Relaxed surfaces of MgAl2O4 (I41/amd)

Miller indices refer to the conventional cell with roughly a = 5.7 Å, c = 24.2 Å. A slab's termination, or an adsorbate's site, needn't be the most stable one. Unless it was free, the lattice is the bulk crystal's, which may come from another functional.

A (001) slab (24 Al, 12 Mg and 48 O atoms), relaxed in r2SCAN:
84
Lattice="8.0932 0 0 0 8.0932 0 0 0 26.308" pbc="T T F"
Mg 6.695 6.699 7.653
O 3.197 0.76 8.128
O 6.942 0.956 8.073
O 5.179 2.895 8.101
O 0.756 3.202 8.126
O 7.196 4.923 8.063
O 2.892 5.183 8.101
O 0.953 6.946 8.073
O 4.918 7.2 8.062
Al 4.994 1.036 8.301
Al 7.051 2.999 8.275
Al 1.032 4.999 8.3
Al 2.994 7.055 8.275
Al 4.031 4.034 9.028
Al 0.079 0.083 9.138
Mg 3.006 1.031 10.096
O 5.049 0.994 10.141
Mg 1.029 3.01 10.093
O 7.05 2.99 10.119
Mg 7.053 5.026 10.13
O 0.991 5.053 10.14
O 2.986 7.053 10.119
Mg 5.021 7.055 10.128
O 7.092 7.097 10.104
O 1.006 1.01 10.247
O 3.062 3.064 10.178
O 5.021 5.023 10.166
Al 6.045 2.008 11.182
Al 2.008 6.045 11.181
Al 1.035 1.048 12.113
O 2.89 1.154 12.106
O 1.149 2.898 12.102
Al 3.009 3.014 12.07
Al 5.063 5.067 12.072
O 6.928 5.201 12.093
O 5.194 6.932 12.09
Al 7.047 7.059 12.071
O 7.143 0.922 12.206
O 4.978 3.105 12.214
O 3.107 4.975 12.21
O 0.917 7.147 12.203
Mg 8.079 4.04 13.127
Mg 4.041 8.087 13.127
O 3.107 3.105 14.044
O 4.978 4.976 14.039
O 7.143 7.159 14.047
O 0.917 0.933 14.051
O 2.89 6.927 14.147
Al 1.035 7.033 14.14
Al 7.047 1.022 14.182
O 5.194 1.148 14.164
O 6.928 2.879 14.161
Al 5.063 3.013 14.181
Al 3.009 5.067 14.184
O 1.149 5.182 14.151
Al 2.008 2.036 15.072
Al 6.045 6.072 15.071
O 1.006 7.07 16.007
O 2.986 1.027 16.134
Mg 5.021 1.025 16.125
O 7.092 0.984 16.149
O 0.991 3.028 16.113
O 5.021 3.058 16.087
Mg 7.053 3.055 16.123
O 3.062 5.016 16.076
O 7.05 5.09 16.134
O 5.049 7.086 16.112
Mg 1.029 5.07 16.16
Mg 3.006 7.049 16.157
Al 0.079 7.998 17.116
Al 4.031 4.046 17.225
Al 2.994 1.025 17.979
Al 1.032 3.082 17.953
Al 7.051 5.082 17.978
Al 4.994 7.044 17.952
O 0.756 4.879 18.128
O 3.197 7.32 18.126
O 4.918 0.88 18.191
O 0.953 1.134 18.18
O 2.892 2.898 18.152
O 7.196 3.158 18.191
O 5.179 5.185 18.153
O 6.942 7.124 18.18
Mg 6.695 1.381 18.6

A (001) slab (12 Al, 6 Mg and 24 O atoms), relaxed in r2SCAN with the first 14 atoms held:
42
Lattice="5.7228 0 0 0 5.7228 0 0 0 25.3865" pbc="T T F"
Al 2.861 0 11.167
Al 0 1.462 12.115
O 1.233 2.861 12.126
O 4.49 2.861 12.126
Al 0 4.26 12.115
O 1.329 0 12.232
O 4.394 0 12.232
Mg 2.861 2.861 13.154
O 0 1.329 14.075
O 0 4.394 14.075
Al 1.462 0 14.193
Al 4.26 0 14.193
O 2.861 1.233 14.182
O 2.861 4.49 14.182
Mg 0 2.861 7.119
O 1.567 0 8.084
O 4.156 0 8.084
O 1.667 2.861 8.053
O 4.055 2.861 8.053
Al 2.861 1.378 8.286
Al 2.861 4.345 8.286
Al 0 0 9.1
O 2.861 1.421 10.095
O 2.861 4.302 10.095
O 0 1.413 10.157
Mg 1.419 2.861 10.167
Mg 4.304 2.861 10.167
O 0 4.31 10.157
Al 0 2.861 15.144
O 1.389 0 16.075
O 4.334 0 16.075
O 1.433 2.861 16.124
O 4.29 2.861 16.124
Mg 2.861 1.403 16.198
Mg 2.861 4.32 16.198
Al 0 0 17.236
Al 1.364 2.861 17.988
Al 4.359 2.861 17.988
O 0 1.587 18.134
O 0 4.135 18.134
O 2.861 1.753 18.175
O 2.861 3.97 18.175

A (110) slab (36 Al, 18 Mg and 72 O atoms), relaxed in r2SCAN with the first 45 atoms held:
126
Lattice="8.0932 0 0 -4.0466 11.988 0 0 0 26.4598" pbc="T T F"
Al 6.07 1.987 11.207
Mg 2.023 5.994 11.207
Al -2.023 10.001 11.207
O 2.895 1.028 12.078
O -1.083 5.072 12.146
O 5.13 6.915 12.146
O 1.152 10.96 12.078
Al 1.034 1.039 12.196
O 0.989 2.933 12.241
Mg 3.035 2.997 12.218
O 5.081 3.061 12.195
Al 5.036 4.955 12.241
Al -0.989 7.033 12.241
O -1.035 8.927 12.195
Mg 1.012 8.991 12.218
O 3.058 9.055 12.241
Al 3.013 10.949 12.196
O 7.153 0.922 12.29
O -3.107 11.066 12.29
O 3.175 4.966 12.358
O 0.872 7.022 12.358
Mg 4.047 0 13.23
Al 0 4.007 13.23
Al 4.047 7.981 13.23
O 4.918 4.966 14.101
O -0.872 7.022 14.101
O 0.94 0.922 14.17
O -0.989 2.933 14.219
Mg 5.058 2.997 14.242
Al 3.057 4.955 14.219
Al 0.989 7.033 14.219
Mg -1.012 8.991 14.242
O 5.035 9.055 14.219
O 3.107 11.066 14.17
Al 7.059 1.039 14.264
O 3.012 3.061 14.265
O 1.083 5.072 14.313
O 2.963 6.915 14.313
O 1.035 8.927 14.265
Al -3.013 10.949 14.264
O 5.198 1.028 14.382
O -1.152 10.96 14.382
Al 2.023 1.987 15.253
Mg -2.023 5.994 15.253
Al 2.023 10.001 15.253
O -2.891 11.181 8.021
O 6.955 0.89 8.054
Mg 7.014 2.995 8.06
O 3.154 8.919 8.116
Mg -2.942 8.966 8.107
O -0.984 9.192 8.149
O 0.867 2.662 8.156
O 5.03 2.844 8.155
O -0.719 4.9 8.238
O 2.844 5.097 8.22
O 1.171 6.973 8.241
Mg 2.937 10.859 8.196
Al 3.062 7.049 8.339
O 4.876 7.018 8.269
O 3.154 0.822 8.393
Al 5.065 1.062 8.394
Al 1.028 5.171 8.385
Al -1.019 10.975 8.375
O 0.911 11.181 8.362
Al 0.749 0.926 8.45
Al 4.006 3.989 9.055
Al 0.008 8.046 9.079
Mg 0.99 3.014 10.144
Al -1.036 4.944 10.053
Al 5.087 7.011 10.06
Al 3.039 1.078 10.221
O 3.06 2.952 10.189
O 7.031 3.057 10.224
O 0.836 4.946 10.17
O 5.136 5.049 10.248
O -1.078 6.922 10.248
O 3.226 7.036 10.175
O -2.969 8.928 10.215
Mg 3.079 8.974 10.186
O 0.974 9.051 10.194
Al 1.029 10.92 10.237
O 4.98 0.938 10.266
O 1.15 1.017 10.282
O 2.876 10.924 10.311
O -0.929 11.058 10.263
Al 5.088 1.02 16.175
O 6.92 1.047 16.22
Mg -0.966 2.998 16.213
Al 3.026 7.088 16.223
Mg 5.036 8.982 16.203
Al -1.006 10.915 16.197
O 3.127 0.967 16.274
O 5.077 2.893 16.287
O 1.082 3.073 16.297
Al 0.993 4.954 16.285
O 1.119 6.909 16.313
O 2.969 8.925 16.308
O -0.987 9.034 16.319
O -2.879 10.954 16.255
O 0.929 11.039 16.269
O -0.837 4.959 16.386
O 4.852 7.049 16.385
O 2.952 5.099 16.457
Al 4.181 3.895 17.327
Al -0.026 8.011 17.402
Al 3.055 1.038 18.12
Al 0.986 10.912 18.109
Al -3.108 10.999 18.063
O -0.983 11.153 18.109
O 4.931 0.775 18.191
Mg 6.985 1.074 18.24
Al -1.054 4.941 18.173
Al 5.129 7.122 18.156
Mg 1.037 2.901 18.295
O 0.842 4.941 18.318
O 5.11 5.091 18.319
O -1.159 6.885 18.312
O 4.977 9.142 18.307
O 3.069 2.939 18.385
O -0.932 3.082 18.383
Mg 2.963 9.049 18.371
O 0.971 9.139 18.374
O 1.204 0.839 18.508
O 3.333 7.123 18.494
O 2.997 11.059 18.474
Mg 2.617 5.416 18.71

A (112) slab (36 Al, 18 Mg and 72 O atoms), relaxed in r2SCAN:
126
Lattice="8.0932 0 0 0 12.6525 0 0 0 25.8222" pbc="T T F"
O 3.144 4.156 7.166
O 3.189 9.902 7.172
Mg 1.287 10.022 7.246
O 4.549 6.825 7.505
O 1.381 11.883 7.489
Al 3.073 5.744 7.895
Al 3.107 11.699 7.87
Al 4.039 8.541 7.968
O 4.835 12.086 8.008
O 1.244 5.891 8.083
O 6.781 1.35 8.222
Al 2.642 2.902 8.196
O 7.394 7.779 8.183
O 3.143 1.196 8.442
Al 5.078 1.191 8.582
Mg 0.027 0.031 8.753
Mg 6.062 6.47 8.802
Al 0.927 7.533 8.776
O 2.746 7.634 8.797
Mg 6.976 3.113 8.932
O 4.865 3.033 9.039
O 1.071 3.253 8.976
O 0.997 9.442 9.085
Mg 7.077 9.403 9.14
O 5.096 9.469 9.061
Al 0.935 4.997 9.649
O 7.137 4.978 9.681
Al 5.12 11.3 9.674
O 6.978 11.288 9.738
O 3.08 11.386 9.721
O 3.048 5.15 9.769
O 4.948 0.532 10.338
O 1.115 0.561 10.381
Al 2.97 0.602 10.35
Al 4.096 3.797 10.429
Al 1.993 10.097 10.425
O 1.018 6.876 10.491
O 4.934 6.933 10.491
Al 3.046 6.967 10.51
Mg 0.952 2.487 10.884
O 3.013 2.457 10.886
O 7.003 2.585 10.954
Mg 5.046 8.839 11.032
O 2.994 8.804 11.075
O 7.106 8.898 11.081
O 0.811 4.406 11.426
Al 7.066 4.399 11.519
O 5.22 10.751 11.467
Al 6.072 1.225 11.604
Al 7.066 10.728 11.567
O 5.154 4.466 11.735
O 0.902 10.772 11.741
Al 8.04 7.571 11.766
O 2.851 0.023 12.108
Al 0.994 0.007 12.185
O 3.189 6.368 12.235
O 6.988 6.197 12.339
Al 5.058 6.355 12.264
O 7.142 12.524 12.279
O 0.946 1.785 12.797
Mg 3.012 1.863 12.829
O 5.082 1.94 12.878
Mg 1.941 5.032 12.911
O 5.082 8.124 12.944
Mg 4.046 11.358 12.911
Mg 3.012 8.201 12.993
O 0.946 8.279 13.025
O 6.988 3.867 13.483
O 7.142 10.193 13.544
O 3.189 3.696 13.587
Al 5.058 3.709 13.558
Al 0.994 10.057 13.637
O 2.851 10.041 13.715
Al 8.04 2.493 14.057
O 5.154 5.598 14.087
O 0.902 11.944 14.081
Al 6.072 8.839 14.218
Al 7.066 5.665 14.303
Al 7.066 11.988 14.255
O 0.811 5.658 14.396
O 5.22 11.965 14.356
O 7.106 1.166 14.741
O 2.994 1.261 14.747
Mg 5.046 1.225 14.79
O 7.003 7.479 14.868
Mg 0.952 7.577 14.938
O 3.013 7.607 14.936
Al 3.046 3.097 15.313
O 4.934 3.131 15.331
O 1.018 3.188 15.331
Al 4.096 6.267 15.393
O 1.115 9.503 15.441
Al 1.993 12.62 15.397
Al 2.97 9.462 15.472
O 4.948 9.533 15.484
O 3.048 4.914 16.053
O 7.137 5.086 16.142
O 3.08 11.331 16.101
Al 5.12 11.417 16.148
O 6.978 11.429 16.084
Al 0.935 5.067 16.173
O 0.997 0.622 16.737
Mg 7.077 0.661 16.682
O 5.096 0.595 16.761
O 1.071 6.811 16.846
O 4.865 7.031 16.783
Mg 6.976 6.951 16.89
O 2.746 2.43 17.025
Al 0.927 2.531 17.046
Mg 6.062 3.595 17.02
Mg 0.027 10.033 17.069
Al 5.078 8.873 17.24
O 3.143 8.868 17.38
O 7.394 2.286 17.64
Al 2.642 7.162 17.626
O 6.781 8.715 17.6
O 1.244 4.173 17.739
O 4.835 10.63 17.814
Al 4.039 1.524 17.854
Al 3.073 4.32 17.927
Al 3.107 11.017 17.952
O 4.549 3.239 18.317
O 1.381 10.834 18.333
Mg 1.287 0.042 18.577
O 3.189 0.162 18.65
O 3.144 5.909 18.657

A (116) slab (48 Al, 24 Mg and 96 O atoms), relaxed in r2SCAN:
168
Lattice="8.0932 0 0 0 17.0612 0 0 0 25.9044" pbc="T T F"
O 5.407 8.325 7.263
Mg 2.858 11.522 7.331
O 4.803 11.648 7.3
O 0.745 7.734 7.416
O 1.234 16.543 7.405
O 4.695 16.732 7.426
O 1.078 12.233 7.523
Al 7.186 8.326 7.562
Al 2.917 16.803 7.687
Mg 5.034 9.982 8.284
Mg 8.092 5.689 8.525
O 2.848 9.879 8.542
O 7.251 9.874 8.453
Mg 5.204 1.148 8.593
O 6.882 4.091 8.568
O 3.414 4.188 8.595
Al 1.951 8.332 8.606
Al 0.002 11.471 8.647
Mg 1.827 13.919 8.563
O 3.072 1.326 8.68
O 7.163 1.254 8.659
O 3.192 6.979 8.677
O 6.757 7.012 8.749
Al 4.961 7.319 8.728
Al 0.023 16.821 8.654
O 3.207 15.429 8.821
O 6.916 15.456 8.849
Al 5.02 12.498 8.854
Al 5.086 15.609 8.889
Al 5.177 4.182 8.998
O 3.193 12.632 8.985
O 6.827 12.654 8.962
Al 2.544 2.85 9.379
Al 7.175 2.639 9.786
O 5.259 2.68 9.906
O 1.184 5.447 10.045
O 4.992 5.595 10.042
Al 3.031 5.653 9.951
O 4.844 11.126 10.017
O 0.925 2.7 10.143
O 1.008 8.451 10.131
O 5.009 8.466 10.077
Al 3.003 11.163 10.057
O 5.118 14.079 10.088
Al 7.074 14.052 10.145
Mg 7.033 8.46 10.157
O 0.831 13.979 10.24
Mg 3.048 16.832 10.249
O 5.057 16.918 10.184
O 1.014 16.966 10.185
O 1.069 11.228 10.265
O 2.883 4.017 11.112
O 7.15 4.001 11.391
Al 0.971 4.145 11.444
O 3.062 6.865 11.395
Al 1.016 1.174 11.515
O 7.178 1.345 11.526
Al 6.115 5.55 11.526
Mg 1.023 6.958 11.469
Al 4.015 8.382 11.53
Al 0.977 9.746 11.524
O 2.92 9.868 11.527
Mg 6.062 11.21 11.506
Mg 1.009 15.444 11.536
O 2.904 1.178 11.609
Mg 4.182 2.608 11.572
O 7.08 6.995 11.568
O 7.221 9.682 11.642
O 2.959 12.517 11.617
Al 0.961 12.656 11.566
O 7.206 12.77 11.572
Al 4.037 14.014 11.591
O 7.067 15.454 11.616
Al 6.102 16.903 11.605
O 3.077 15.49 11.723
O 0.939 2.641 12.779
O 1 5.399 12.799
O 0.877 8.406 12.828
O 1.211 16.953 12.835
Al 7.085 2.653 12.915
Mg 3.047 5.466 12.86
O 5.077 5.517 12.932
Al 7.11 8.327 12.917
O 1.071 11.182 12.889
O 5.118 8.329 13.015
Al 3.064 11.184 12.987
O 1.031 13.994 12.973
Mg 7.093 14.045 13.044
Al 3.038 16.859 12.989
O 5.258 2.558 13.07
O 4.924 11.105 13.076
O 5.046 14.112 13.105
O 4.985 16.87 13.126
O 7.123 4.021 14.182
O 6.951 1.272 14.296
Al 2.056 2.609 14.3
O 3.021 4.057 14.289
Al 8.084 5.497 14.313
O 3.159 6.742 14.333
Al 5.008 6.855 14.339
O 7.005 6.994 14.287
O 3.174 9.829 14.263
O 3.033 12.516 14.337
Mg 0.135 16.903 14.333
O 3.131 1.104 14.378
Al 5.062 1.276 14.389
Mg 5.056 4.067 14.369
Mg 2.015 8.301 14.398
O 6.966 9.643 14.377
Al 5.023 9.765 14.381
Al 8.062 11.129 14.374
Mg 5.07 12.553 14.435
Al 2.068 13.961 14.379
O 7.108 12.646 14.509
Al 5.018 15.366 14.461
O 3.104 15.51 14.514
O 6.93 15.494 14.792
O 5.116 8.283 15.639
O 5.06 2.545 15.72
O 1.01 2.593 15.72
Mg 7.095 2.679 15.656
O 4.877 5.532 15.665
Mg 2.986 11.052 15.747
O 1.071 5.432 15.816
Al 3.027 5.459 15.76
Al 7.05 8.348 15.847
O 0.963 11.045 15.827
O 5.055 11.06 15.773
O 4.971 16.811 15.761
O 0.797 8.385 15.887
O 0.946 13.917 15.862
O 5.231 14.065 15.859
Al 7.078 13.858 15.953
O 1.212 16.831 15.999
Al 3.128 16.873 16.118
Al 6.591 16.661 16.525
O 2.78 6.857 16.942
O 7.24 6.879 16.919
Al 1.13 15.33 16.906
Al 1.039 3.902 17.015
O 2.87 4.055 17.055
O 7.253 4.083 17.084
Al 0.973 7.013 17.051
O 7.118 1.123 17.224
O 3.117 1.196 17.245
Al 0.915 12.193 17.176
O 2.71 12.499 17.155
O 7.238 12.532 17.227
Mg 1.157 1.302 17.312
Al 4.07 2.69 17.25
Mg 5.874 5.592 17.341
Al 4.048 8.04 17.258
Al 5.997 11.179 17.298
O 7.461 15.323 17.31
O 2.836 15.42 17.336
O 6.895 9.632 17.362
Mg 4.046 13.822 17.379
O 3.204 9.637 17.452
Mg 0.988 9.53 17.62
Al 6.963 2.708 18.218
Al 3.139 11.185 18.343
O 5.124 7.278 18.382
O 0.649 2.779 18.478
O 5.281 2.968 18.5
O 4.792 11.778 18.488
O 0.756 7.864 18.605
Mg 6.904 7.989 18.573
O 1.361 11.186 18.642
